Relaxed surfaces of WSi (P4/nmm)

Miller indices refer to the conventional cell with roughly a = 3.2 Å, c = 5.7 Å. A slab's termination, or an adsorbate's site, needn't be the most stable one. Unless it was free, the lattice is the bulk crystal's, which may come from another functional.

A (110) slab with F added as an adsorbate (FSi16W16), relaxed in r2SCAN with the first 16 atoms held:
33
Lattice="4.4804 5.5761 0 -4.4804 5.5761 0 0 0 21.4606" pbc="T T F"
Si 0 3.54 6.001
Si -2.24 7.613 6.001
Si 2.24 7.613 6.001
Si 0 9.116 6.001
W 0 0.745 6.234
W -2.24 4.831 6.234
W 2.24 4.831 6.234
W 0 6.321 6.234
Si 0 2.138 8.319
Si -2.24 3.438 8.319
Si 2.24 3.438 8.319
Si 0 7.715 8.319
W 0 4.739 8.396
W -2.24 6.413 8.396
W 2.24 6.413 8.396
W 0 10.315 8.396
W 0.02 0.845 10.578
Si 0.006 3.447 10.612
W -2.24 4.728 10.562
W 2.24 4.732 10.571
W -0.02 6.421 10.578
Si 2.24 7.71 10.627
Si -0.006 9.023 10.612
Si -2.24 7.701 10.687
W -0.055 4.83 12.695
W 2.24 6.309 12.723
W 0.055 10.406 12.695
Si -0.106 2.112 12.87
Si -2.24 3.528 12.923
Si 0.106 7.688 12.87
Si 2.24 3.635 12.992
W -2.24 6.43 12.951
F -2.24 6.558 14.851

A (110) slab with F added as an adsorbate (FSi16W16), relaxed in r2SCAN with the first 16 atoms held:
33
Lattice="4.4804 5.5761 0 -4.4804 5.5761 0 0 0 21.4606" pbc="T T F"
Si 0 3.54 6.001
Si -2.24 7.613 6.001
Si 2.24 7.613 6.001
Si 0 9.116 6.001
W 0 0.745 6.234
W -2.24 4.831 6.234
W 2.24 4.831 6.234
W 0 6.321 6.234
Si 0 2.138 8.319
Si -2.24 3.438 8.319
Si 2.24 3.438 8.319
Si 0 7.715 8.319
W 0 4.739 8.396
W -2.24 6.413 8.396
W 2.24 6.413 8.396
W 0 10.315 8.396
W 0.008 0.838 10.556
Si 0.02 3.44 10.641
W -2.24 4.731 10.558
W 2.24 4.762 10.551
W -0.008 6.414 10.556
Si 2.24 7.71 10.642
Si -0.02 9.017 10.641
Si -2.24 7.716 10.665
W 0.014 4.82 12.712
W -2.24 6.272 12.735
W 2.24 6.276 12.718
W -0.014 10.397 12.712
Si 0.05 2.07 12.913
Si -2.24 3.519 12.938
Si -0.05 7.646 12.913
Si 2.24 3.632 13.535
F 2.24 3.307 15.127

A (110) slab with F added as an adsorbate (FSi16W16), relaxed in r2SCAN with the first 16 atoms held:
33
Lattice="4.4804 5.5761 0 -4.4804 5.5761 0 0 0 21.4606" pbc="T T F"
Si 0 3.54 6.001
Si -2.24 7.613 6.001
Si 2.24 7.613 6.001
Si 0 9.116 6.001
W 0 0.745 6.234
W -2.24 4.831 6.234
W 2.24 4.831 6.234
W 0 6.321 6.234
Si 0 2.138 8.319
Si -2.24 3.438 8.319
Si 2.24 3.438 8.319
Si 0 7.715 8.319
W 0 4.739 8.396
W -2.24 6.413 8.396
W 2.24 6.413 8.396
W 0 10.315 8.396
W -0.004 0.856 10.569
W -2.241 4.747 10.574
W 2.244 4.72 10.569
W 0.001 6.405 10.574
Si 2.239 7.705 10.607
Si 0.001 9.024 10.607
Si 0.004 3.45 10.663
Si -2.244 7.703 10.663
W 2.184 6.316 12.703
W 0.056 10.412 12.703
Si -2.294 3.405 12.846
W -0.036 4.795 12.799
W -2.205 6.358 12.799
Si 0.054 7.747 12.846
Si -0.025 2.008 12.977
Si 2.265 3.569 12.977
F -1.12 5.576 14.474
